Relaxed structures: amorphous Zr66Hf34 oxynitride with 40% N

A learned potential made each cell by melting and quenching, and DFT then relaxed it at 0 K.

A cell of the glass, with its volume free (Hf12N24O36Zr24), relaxed in r2SCAN+rVV10:
96
Lattice="10.8042 0 0 0 10.8042 0 0 0 10.8042" pbc="T T T"
Hf 8.323 3.096 0.097
N 1.301 6.981 0.07
Zr 1.174 9.201 0.289
Hf 1.331 2.245 0.406
Zr 2.79 5.562 0.368
N 6.536 1.877 0.642
O 8.883 7.476 0.576
O 3.205 3.51 0.923
Zr 10.417 5.931 0.907
O 6.116 9.654 0.862
O 3.564 0.867 0.958
O 6.232 5.278 1.068
Hf 4.359 8.655 1.057
N 0.825 4.286 1.51
N 8.844 4.576 1.501
Hf 8.706 9.163 1.698
N 2.531 9.221 1.942
N 10.593 9.715 2.172
N 1.232 1.757 2.514
Zr 7.415 5.854 2.531
Zr 6.891 1.302 2.609
O 9.059 1.852 2.556
O 3.175 5.607 2.625
O 0.023 6.83 2.68
Zr 3.023 0.441 2.798
N 4.956 7.984 2.896
Zr 9.99 3.636 3
Zr 2.274 3.789 2.996
O 7.717 7.824 2.985
O 7.869 10.4 3.115
Zr 1.048 8.414 3.302
N 5.219 0.281 3.503
Hf 10.564 0.558 3.525
O 3.505 2.399 3.812
Hf 6.268 9.198 3.822
O 8.606 4.759 4.026
Zr 4.225 6.501 4.045
O 6.643 2.637 4.065
O 6.008 5.479 4.056
O 1.59 10.404 4.257
O 0.891 4.337 4.438
O 2.641 7.825 4.623
O 10.189 2.227 4.911
Zr 4.902 1.802 5.089
O 0.139 7.978 5.171
Hf 7.155 4.211 5.309
O 9.801 10.502 5.276
O 3.237 5.53 5.7
Hf 1.323 6.369 5.729
N 6.051 8.808 5.794
Zr 2.669 9.582 6.044
N 3.958 0.406 6.185
Zr 8.944 1.208 6.43
Hf 0.507 3.298 6.36
O 5.415 3.477 6.402
O 7.508 5.848 6.447
O 6.793 1.065 6.462
O 2.397 3.135 6.771
N 8.289 3.347 6.807
Zr 10.508 9.1 6.868
N 0.068 5.198 7.055
Zr 6.679 7.472 7.232
Zr 5.577 10.396 7.24
N 1.741 7.591 7.302
N 1.363 10.368 7.353
O 9.073 7.646 7.473
O 10.476 1.915 7.61
Zr 3.72 4.463 7.564
O 3.922 9.232 7.74
O 9.163 10.396 7.761
Hf 8.811 5.168 7.911
N 5.023 6.401 7.924
Zr 6.599 2.719 8.142
O 6.805 9.242 8.654
Zr 2.715 0.189 8.848
Zr 0.751 6.476 8.774
Zr 3.546 7.497 8.79
N 5.158 0.837 9.039
N 2.568 5.444 9.049
O 7.956 1.481 9.141
O 7.463 6.704 9.096
N 5.001 3.787 9.181
O 10.758 8.564 9.208
N 7.621 4.148 9.325
Zr 10.042 0.717 9.392
O 2.68 2.134 9.54
Zr 8.735 8.334 9.456
O 9.897 5.693 9.631
Zr 5.985 5.529 9.884
O 3.058 9.271 10.085
Hf 6.788 0.054 10.184
N 1.065 0.273 10.278
N 10.197 2.418 10.543
Hf 4.504 2.291 10.585
N 8.744 10.126 10.635
N 4.334 6.913 10.72

A cell of the glass, with its volume free (Hf12N24O36Zr24), relaxed in r2SCAN+rVV10:
96
Lattice="10.8786 0 0 0 10.8786 0 0 0 10.8786" pbc="T T T"
O 0.53 2.919 0.215
O 9.996 10.479 0.206
Zr 9.193 3.934 0.282
O 2.062 5.383 0.335
Zr 4.786 7.669 0.42
N 6.924 7.765 0.375
Hf 3.647 10.858 0.514
N 8.924 1.962 0.963
Zr 8.554 9.162 0.975
O 1.714 0.014 1.055
O 7.528 4.779 1.054
Zr 5.285 4.086 1.196
Hf 6.946 1.249 1.309
Zr 10.814 1.148 1.413
O 0.672 7.89 1.419
N 10.415 5.253 1.46
Hf 1.553 4.057 1.806
O 3.518 8.925 1.798
N 5.201 6.074 1.933
N 4.998 0.418 1.987
Hf 7.339 6.514 2.018
N 3.495 3.269 2.081
Hf 1.497 9.391 2.492
O 7.84 10.583 2.465
N 8.904 7.754 2.571
N 6.243 2.783 2.679
O 0.702 2.464 2.951
Hf 10.625 6.734 3
N 10.785 10.698 3.104
O 6.274 8.189 3.168
Hf 4.923 9.586 3.196
Hf 4.455 1.997 3.271
O 1.332 5.237 3.532
O 2.623 10.596 3.91
O 7.188 5.533 4.036
O 1.188 7.994 3.958
Zr 5.25 6.492 4.099
O 9.23 3.354 4.309
Zr 8.882 10.607 4.256
Zr 7.265 3.33 4.449
O 3.892 8.175 4.38
Zr 1.081 1.012 4.526
N 3.797 5.378 4.842
O 4.971 10.737 4.843
Zr 0.066 4.146 4.982
N 10.092 6.094 5.008
O 5.041 2.755 5.059
Hf 2.338 6.711 5.063
N 7.575 1.204 5.185
O 1.822 2.795 5.321
O 8.612 9.025 5.347
Zr 8.272 7.084 5.419
N 10.291 0.686 5.711
O 6.181 7.018 5.938
Hf 3.464 9.703 5.933
Zr 3.394 3.877 6.331
O 1.967 0.065 6.44
Zr 5.685 1.147 6.391
O 1.482 5.436 6.372
O 7.381 3.476 6.603
O 3.271 7.807 6.744
Zr 8.779 1.722 6.813
O 10.264 3.504 6.894
O 0.43 8.436 7.057
Zr 0.089 10.404 7.34
Zr 0.042 6.563 7.438
N 8.807 6.637 7.405
N 4.5 10.543 7.444
N 4.45 2.424 7.462
Zr 4.964 6.952 7.598
N 4.375 5.06 7.744
Zr 8.533 4.557 7.963
O 9.084 10.773 7.957
O 6.861 1.136 8.067
Zr 2.86 1.295 8.213
N 2.156 3.489 8.278
O 6.494 8.292 8.411
N 0.709 1 8.709
Hf 0.312 2.988 8.925
Zr 5.638 3.469 8.893
N 8.974 2.718 9.049
N 6.918 5.229 9.027
O 1.406 6.636 8.998
Zr 5.937 10.149 9.037
Hf 2.897 5.198 9.298
N 10.065 5.157 9.433
Zr 7.83 7.084 9.377
O 4.192 6.852 9.615
Zr 8.863 0.778 9.808
O 3.741 1.285 9.946
O 4.331 4.15 10.281
O 9.496 7.853 10.325
N 4.559 9.478 10.293
N 7.287 10.66 10.638
O 6.261 2.597 10.746
Zr 0.247 6.513 10.74

A cell of the glass, with its volume free (Hf14N26O39Zr25), relaxed in r2SCAN+rVV10:
104
Lattice="11.1065 0 0 0 11.1065 0 0 0 11.1065" pbc="T T T"
O 0.057 0.755 0.036
O 7.865 2.087 0.168
O 2.504 8.281 0.438
O 1.095 3.338 0.545
Zr 7.679 4.386 0.454
N 0.198 6.291 0.456
O 8.505 8.434 0.513
O 3.187 10.975 0.77
O 5.882 0.209 1.181
Hf 4.168 7.189 1.24
Zr 1.918 1.565 1.384
N 9.606 3.677 1.423
Zr 4.212 3.879 1.38
O 5.935 8.29 1.413
Zr 0.579 4.842 1.866
O 7.825 5.843 1.923
Zr 7.192 1.543 2.03
Zr 2.347 9.678 2.06
O 6.441 3.399 2.17
N 1.005 0.006 2.406
N 4.868 5.657 2.463
N 3.5 2.386 2.604
Zr 8.305 7.84 2.581
Zr 5.622 9.817 2.789
N 3.507 8.049 2.955
O 7.726 9.761 3.108
N 2.208 4.998 3.155
N 0.605 2.544 3.321
Hf 9.717 3.186 3.344
O 3.862 10.637 3.292
N 10.068 7.718 3.535
Zr 6.573 5.197 3.585
O 6.133 0.535 3.819
N 8.379 1.68 3.816
N 10.732 4.936 3.843
Zr 3.508 6.256 4.075
Hf 4.414 1.6 4.181
N 7.515 6.949 4.253
O 1.649 9.585 4.312
Zr 0.982 0.785 4.386
O 8.283 4.318 4.647
O 5.481 8.944 4.687
Zr 1.221 3.982 4.841
Hf 10.959 9.019 4.769
Zr 8.127 10.953 4.84
Zr 9.587 6.197 4.969
N 5.479 3.202 5.122
O 5.323 5.953 5.22
Zr 3.51 9.536 5.171
N 10.232 10.902 5.243
N 3.012 0.728 5.366
O 2.949 7.569 5.698
Hf 7.411 2.818 5.798
O 2.821 5.01 5.921
Hf 6.503 7.635 6.007
N 0.72 2.028 6.16
O 7.899 9.215 6.219
O 0.162 5.116 6.349
N 11.004 7.72 6.293
N 7.694 0.89 6.678
Hf 4.88 4.531 6.696
O 8.272 6.674 6.685
Zr 1.675 6.591 6.977
Zr 10.2 1.133 7.064
O 9.245 3.036 7.09
O 2.918 9.891 7.064
Hf 2.37 0.837 7.349
O 5.478 9.175 7.257
N 6.703 3.788 7.577
O 5.781 6.314 7.708
Hf 9.55 8.159 7.728
O 3.175 2.451 8.036
Zr 7.087 10.325 8.002
O 9.289 10.204 8.145
O 0.628 0.109 8.158
Zr 10.583 4.372 8.184
O 3.843 4.757 8.448
Zr 7.731 5.564 8.421
O 2.558 7.686 8.548
N 9.695 6.284 8.696
Hf 3.994 9.158 8.655
O 1.314 5.462 8.762
O 7.72 8.402 8.806
Zr 7.673 2.34 8.884
O 6.192 1.024 9.138
O 9.387 1.235 9.217
N 0.441 2.945 9.162
O 3.404 10.993 9.183
Zr 2.406 3.557 9.572
N 10.892 8.492 9.63
N 8.783 3.992 9.688
Zr 10.666 10.565 9.669
Hf 5 5.615 9.76
O 5.744 9.846 9.761
O 4.755 7.6 10.191
N 7.13 6.181 10.314
Hf 1.738 6.875 10.318
Hf 4.615 0.689 10.596
Zr 9.756 7.107 10.598
Hf 6.736 8.244 10.573
Zr 10.253 2.554 10.784
N 3.526 2.397 10.945
O 5.697 4.066 10.887
N 3.259 5.507 11.089

A cell of the glass, with its volume free (Hf12N24O36Zr24), relaxed in r2SCAN+rVV10:
96
Lattice="10.6196 0 0 0 10.6196 0 0 0 10.6196" pbc="T T T"
Zr 8.428 1.217 0.181
O 4.113 2.044 0.162
N 6.25 8.533 0.64
N 6.517 0.562 0.738
O 4.611 4.718 0.669
Hf 2.315 8.317 0.905
Hf 8.455 4.407 1.041
N 0.263 8.186 0.957
N 2.065 3.545 1.073
Zr 5.769 2.382 1.221
N 9.752 2.598 1.19
N 7.138 6.058 1.377
O 4.168 7.179 1.431
Zr 8.18 8.895 1.393
Hf 2.668 1.402 1.488
N 10.28 5.478 1.605
O 3.347 9.936 1.582
Hf 2.926 5.407 1.893
O 9.164 10.605 1.861
Zr 5.036 8.754 2.397
Zr 0.462 3.48 2.587
O 6.9 3.615 2.668
Zr 0.084 7.06 2.836
O 2.174 7.294 2.776
N 4.483 1.724 2.992
N 1.332 1.576 3.148
O 6.888 9.477 3.083
Hf 6.279 5.554 3.205
O 9.006 8.146 3.175
N 4.148 5.109 3.436
O 1.475 5.03 3.534
Zr 10.052 0.551 3.572
O 7.859 1.336 3.835
O 5.693 7.391 3.842
Hf 6.013 0.486 4.031
O 9.577 3.53 4.057
N 0.756 9.686 4.08
N 4.295 9.792 4.33
N 8.138 5.819 4.372
Zr 4.32 3.245 4.53
Hf 2.555 0.279 4.569
Hf 7.663 3.177 4.635
Zr 7.595 7.863 4.739
Zr 2.756 6.21 4.849
O 6.016 4.441 5.139
O 0.587 6.881 5.156
O 5.893 1.979 5.431
Zr 9.866 5.244 5.558
N 9.613 0.327 5.745
N 3.221 1.887 5.821
O 6.558 9.888 5.761
N 3.431 4.673 5.96
Zr 0.299 9.087 5.955
N 0.398 3.678 6.226
Zr 4.467 9.087 6.326
O 6.419 7.054 6.429
N 8.861 8.316 6.411
N 2.319 9.771 6.398
O 8.289 2.904 6.528
N 3.634 7.202 6.567
Hf 10.061 1.973 6.904
Zr 2.22 3.39 6.984
Zr 5.258 5.453 6.977
Zr 8.042 10.211 7.094
O 8.808 5.354 7.254
Hf 5.112 1.732 7.358
O 5.896 3.59 7.744
Zr 7.999 7.075 7.935
O 1.145 1.831 8.015
O 0.133 10.03 7.968
N 4.357 10.43 8.031
Zr 2.28 0.142 8.294
O 6.748 0.855 8.271
O 3.558 2.484 8.425
O 7.025 8.881 8.392
O 0.805 7.209 8.488
Zr 2.884 7.174 8.55
Zr 7.907 3.642 8.594
O 3.929 5.396 8.677
O 6.591 5.854 8.842
N 9.265 1.952 8.873
O 1.509 4.25 9.09
O 4.509 8.038 9.415
O 9.163 7.322 9.63
Hf 10.499 8.886 9.587
O 2.085 9.095 9.601
Zr 5.802 9.867 9.621
N 9.432 4.512 9.798
Zr 0.321 2.72 9.938
Hf 3.376 3.822 9.953
O 8.811 9.878 10.115
Zr 0.149 5.955 10.167
O 1.489 0.993 10.48
N 7.216 3.12 10.51
O 2.284 6.382 10.617
Zr 5.689 6.53 10.615

A cell of the glass, with its volume free (Hf12N24O36Zr24), relaxed in r2SCAN+rVV10:
96
Lattice="10.7162 0 0 0 10.7162 0 0 0 10.7162" pbc="T T T"
O 0.952 2.7 0.204
Zr 3.177 3.146 0.215
O 0.519 10.646 0.326
N 8.779 1.323 0.506
Zr 3.152 6.739 0.625
Zr 9.297 9.873 0.735
O 2.034 4.873 0.993
N 9.51 4.932 0.969
O 3.404 8.758 1.144
N 3.009 1.193 1.3
O 7.159 9.386 1.255
O 9.304 7.927 1.446
O 6.645 2.615 1.557
O 7.075 6.408 1.629
Zr 1.017 1.324 1.944
N 4.279 3.632 1.869
Zr 5.538 5.272 2.376
N 3.787 6.33 2.547
O 9.873 0.104 2.602
Zr 8.13 1.626 2.627
Zr 4.81 1.573 2.689
Zr 7.622 7.968 2.768
Hf 9.993 4.844 2.901
N 0.786 3.153 3.015
Zr 2.581 4.328 3.107
Hf 3.628 8.501 3.234
O 1.015 5.765 3.343
N 6.623 0.777 3.634
N 8.857 3.245 3.742
N 1.543 8.308 3.687
N 4.176 10.471 3.738
O 1.393 0.686 3.834
N 5.833 8.188 3.863
O 8.677 6.11 3.972
O 8.997 8.762 4.142
O 3.785 2.532 4.215
Zr 0.214 9.714 4.221
N 5.911 5.012 4.372
Zr 0.038 2.524 4.92
O 3.111 5.06 4.947
Hf 1.78 6.605 5.007
Hf 6.008 10.017 4.979
Zr 7.785 4.356 5.188
Zr 3.055 0.538 5.294
O 3.529 7.665 5.256
O 9.965 0.581 5.519
O 0.43 4.455 5.67
Zr 5.41 6.878 5.741
Hf 8.776 7.477 5.709
Zr 4.79 3.664 5.763
O 6.646 2.842 5.995
N 1.742 9.769 6.012
O 1.464 1.799 6.251
N 7.012 8.16 6.343
O 9.223 3.033 6.363
O 8.74 5.626 6.544
N 4.489 10.055 6.489
O 4.145 1.812 6.696
O 6.942 0.135 6.824
O 6.05 5.274 6.959
N 9.838 8.615 7.012
O 1.406 6.848 7.066
Zr 0.256 10.609 7.184
O 3.609 4.161 7.304
Zr 3.148 8.78 7.335
Zr 8.013 1.798 7.411
Hf 10.12 4.495 7.557
N 4.22 6.981 7.716
Zr 2.478 2.523 7.85
Zr 7.899 9.269 8.089
Hf 5.126 0.535 8.199
Hf 2.701 5.652 8.253
N 9.238 0.367 8.373
N 1.247 4.076 8.56
Hf 0.133 7.725 8.625
O 1.227 1.013 8.708
O 1.5 9.228 8.742
O 6.521 2.177 8.818
Hf 5.74 6.029 8.9
N 9.16 3.165 9
N 9.87 5.952 9.13
N 4.109 9.699 9.224
N 6.984 7.659 9.306
N 3.661 1.717 9.389
O 6.633 10.32 9.368
O 9.395 8.639 9.743
Hf 10.213 1.608 9.764
O 3.911 4.971 9.812
O 1.622 6.623 9.847
O 7.038 4.949 10.079
Zr 2.576 10.698 10.158
Zr 7.505 2.989 10.38
Hf 0.399 4.752 10.446
Zr 5.696 8.905 10.491
Zr 8.489 6.574 10.623
O 4.989 6.976 10.683

A cell of the glass, with its volume free (Hf12N24O36Zr24), relaxed in r2SCAN+rVV10:
96
Lattice="10.7304 0 0 0 10.7304 0 0 0 10.7304" pbc="T T T"
O 1.169 8.517 0.024
N 9.045 6.36 0.058
O 9.371 3.803 0.292
Zr 0.495 10.537 0.344
O 6.484 5.851 0.693
O 6.859 8.615 0.797
O 7.03 3.388 0.927
Zr 0.575 3.616 0.995
Hf 10.653 7.14 0.971
N 4.537 3.115 1.096
O 7.663 0.94 1.233
O 9.649 9.33 1.16
O 0.669 1.595 1.377
O 4.816 0.149 1.458
Hf 3.609 4.799 1.707
Zr 8.12 5.118 1.677
Zr 2.793 1.416 1.954
Zr 5.985 1.829 1.972
Zr 5.053 8.706 2.041
O 1.948 10.194 2.001
N 3.536 7.171 2.087
O 10.366 5.194 2.282
N 2.149 3.58 2.358
O 8.586 6.876 2.85
O 0.359 7.796 2.839
Zr 9.137 8.907 3.348
O 4.277 1.852 3.422
O 6.957 4.833 3.416
N 5.961 7.694 3.663
Hf 1.882 9.051 3.731
O 6.89 2.178 3.782
O 4.07 4.805 3.806
N 4.025 9.587 3.822
O 10.712 10.09 3.836
Zr 10.603 6.157 4.146
O 1.874 1.514 4.163
Zr 4.02 6.87 4.19
O 7.728 10.074 4.322
Zr 2.541 3.416 4.433
Zr 5.733 3.671 4.707
Hf 7.558 6.435 4.745
N 1.933 7.048 4.714
O 1.016 4.53 5.048
Zr 3.785 0.549 5.14
N 9.407 7.731 5.061
Hf 5.971 9.115 5.237
Hf 0.389 0.599 5.314
Hf 7.718 1.164 5.366
N 9.605 1.963 5.51
N 9.043 5.059 5.516
O 3.956 2.753 5.734
N 2.072 10.035 5.728
N 5.665 0.334 5.94
N 6.048 5.368 5.906
O 4.31 7.982 5.992
O 6.753 2.851 6.279
Hf 10.327 3.752 6.356
N 7.046 7.874 6.465
O 9.957 10.179 6.715
Zr 1.822 6.622 6.79
O 1.008 1.871 7.071
Hf 9.144 8.215 7.121
O 3.496 5.536 7.238
Hf 5.263 6.66 7.222
O 7.843 0.87 7.452
Zr 7.476 4.496 7.469
O 0.495 8.032 7.461
N 0.81 5.122 7.721
Zr 2.109 9.511 7.727
Zr 5.823 1.433 7.839
Zr 9.836 1.085 7.989
O 8.838 6.289 8.147
N 3.754 0.181 8.165
N 9.295 3.356 8.218
O 2.872 7.723 8.495
Zr 2.333 1.757 8.746
O 3.872 3.109 8.782
N 6.282 5.802 8.751
N 6.68 3.146 8.906
O 0.971 10.723 8.931
Zr 2.515 4.696 9.048
O 8.263 8.809 9.029
Zr 10.137 5.079 9.265
N 6.313 0.519 9.67
N 1.238 3.2 9.784
Zr 7.411 7.106 9.937
N 9.466 0.736 9.984
Hf 4.472 10.573 10.137
Zr 8.1 2.357 10.211
Zr 5.576 4.3 10.23
N 3.811 5.522 10.449
O 2.756 0.887 10.642
O 4.395 8.662 10.614
Zr 7.939 10.11 10.642
N 1.134 5.767 10.681
Hf 2.877 7.353 10.658
